Relaxed structures: V3Si on ZnTe(001)

The contact is strained to fit the semiconductor's face, in one or more orientations, and the learned potential PET-MAD chose the terminations. DFT then relaxed each cell, with the semiconductor's middle held.

A periodic cell with two interfaces (Si24Te45V73Zn38), relaxed in r2SCAN:
180
Lattice="4.3237 8.6474 0 -8.6474 4.3237 0 0.6147 -0.8505 40.2132" pbc="T T T"
Zn -2.162 2.162 0.764
Zn -6.486 6.486 0.764
Zn -2.162 6.486 0.764
Zn 2.162 6.486 0.764
Zn -2.162 10.809 0.764
Te -6.486 4.324 2.293
Te -2.162 4.324 2.293
Te 2.162 4.324 2.293
Te -2.162 8.647 2.293
Te 2.162 8.647 2.293
Zn 0 0 3.822
Zn -4.324 4.324 3.822
Zn 0 4.324 3.822
Zn -4.324 8.647 3.822
Zn 0 8.647 3.822
Te -4.324 2.162 5.35
Te 0 2.162 5.35
Te -4.324 6.486 5.35
Te 0 6.486 5.35
Te -4.324 10.809 5.35
Zn -6.493 6.367 6.837
Zn 2.161 6.615 6.845
Zn -2.163 2.183 6.903
Zn -2.144 6.387 6.894
Zn -2.148 10.878 6.893
Te 2.1 4.321 8.291
Te 1.897 8.674 8.427
Te -6.279 4.324 8.451
Te -2.376 4.322 8.458
Te -2.075 8.634 8.479
Zn -0.036 -0.017 9.239
Zn -0.129 4.193 9.615
Zn -4.371 8.7 9.643
Te -4.195 2.378 11.144
Zn -1.458 8.751 11.105
Te 0.14 1.998 11.164
Te -4.482 10.927 11.161
Te -4.004 6.987 11.824
Te -0.183 5.799 11.892
V -6.495 3.146 12.433
V -2.159 1.18 12.458
V 1.637 3.168 13.466
V -2.665 5.31 13.486
V 2.641 5.477 13.455
V -1.678 7.605 13.45
V -0.629 9.707 13.522
V 0.57 1.035 13.639
Si -5.448 5.249 13.623
V 3.72 7.593 13.634
Si 1.096 7.733 13.622
V -3.743 3.237 13.653
Si -1.17 3.189 13.715
Si -3.2 9.754 13.699
V -0.003 5.356 14.542
V -4.397 7.608 14.46
V -2.158 1.109 14.65
V -6.537 3.202 14.626
Si 2.14 4.324 15.74
Si -2.196 6.478 15.74
V 0.024 2.744 15.843
V -4.314 4.881 15.802
V -6.491 6.001 15.788
V 2.125 6.971 15.794
V -0.064 8.06 15.79
V -4.391 10.229 15.828
Si -0.022 -0.002 15.89
Si -4.36 2.14 15.865
V -2.179 3.81 15.869
V -2.2 9.145 15.862
V -0.023 5.392 16.906
V -4.357 7.572 16.889
V -2.191 1.08 17.03
V -6.508 3.232 17.021
V 0.552 1.118 18.113
Si -1.092 3.249 18.115
V 1.602 3.209 18.068
V -3.791 3.293 18.118
Si -5.421 5.424 18.075
V -2.751 5.39 18.068
V 2.684 5.414 18.061
Si 1.043 7.538 18.066
V 3.722 7.519 18.102
V -1.645 7.582 18.055
Si -3.288 9.706 18.108
V -0.594 9.678 18.093
V -2.183 1.07 19.228
V -6.515 3.234 19.228
V -4.349 7.549 19.226
V -0.027 5.393 19.252
V 2.171 6.991 20.347
V -0.074 8.116 20.339
Si -0.019 -0.001 20.37
Si -4.352 2.164 20.366
V 0.018 2.692 20.375
V -2.213 3.811 20.378
Si 2.144 4.311 20.368
V -4.323 4.851 20.374
V -6.533 5.957 20.375
Si -2.2 6.484 20.363
V -2.165 9.163 20.386
V -4.384 10.272 20.375
V -2.185 1.09 21.444
V -6.507 3.247 21.475
V -0.026 5.401 21.482
V -4.359 7.56 21.547
V 3.745 7.529 22.596
Si 1.064 7.571 22.581
V -0.598 9.699 22.587
V 0.525 1.082 22.66
V -3.807 3.246 22.666
Si -1.115 3.214 22.652
V 1.625 3.198 22.67
Si -5.431 5.398 22.652
V -2.777 5.391 22.655
V 2.695 5.383 22.664
V -1.672 7.567 22.666
Si -3.278 9.702 22.655
V -0.008 5.382 23.812
V -2.183 1.068 23.88
V -6.53 3.211 23.906
V -4.338 7.587 23.872
Si -0.085 -0.086 24.796
Si -4.39 2.045 24.804
V -0.094 8.087 24.801
Si 2.036 4.36 24.893
V -4.345 4.777 24.893
V -6.558 5.893 24.908
Si -2.091 6.394 24.859
V 2.135 7.007 24.859
V -4.354 10.306 24.899
V -0.036 2.699 24.958
V -2.118 3.784 24.974
V -2.197 9.21 24.962
V -2.134 1.149 26.095
V -6.401 3.422 26.112
V 0.092 5.589 26.056
Te -4.587 6.932 26.462
Te 0.539 1.116 27.248
Te -3.792 3.258 27.16
Te 0.998 7.743 27.264
Te -3.285 10.078 27.367
Zn -0.858 3.661 27.471
Zn 1.57 4.552 28.001
Zn -1.79 9.952 29.698
Zn -1.284 1.16 29.774
Te -5.917 7.696 30.085
Te -1.516 3.616 30.185
Te -1.52 7.533 30.228
Te -5.911 3.72 30.308
Te 2.855 7.426 30.384
Zn 0.743 3.514 31.742
Zn -3.728 7.828 31.678
Zn -3.818 3.502 31.843
Zn 0.608 7.767 31.812
Zn -3.666 12.114 31.939
Te 0.606 1.367 33.347
Te -3.713 5.685 33.316
Te 0.626 9.96 33.313
Te 0.613 5.613 33.357
Te -3.697 9.905 33.358
Zn -1.547 1.311 34.863
Zn -5.871 5.635 34.863
Zn -1.547 5.635 34.863
Zn 2.777 5.635 34.863
Zn -1.547 9.959 34.863
Te -5.871 3.473 36.392
Te -1.547 3.473 36.392
Te -5.871 7.797 36.392
Te -1.547 7.797 36.392
Te 2.777 7.797 36.392
Zn -3.709 3.473 37.92
Zn 0.615 3.473 37.92
Zn -3.709 7.797 37.92
Zn 0.615 7.797 37.92
Zn -3.709 12.121 37.92
Te 0.615 1.311 39.449
Te -3.709 5.635 39.449
Te 0.615 5.635 39.449
Te -3.709 9.959 39.449
Te 0.615 9.959 39.449
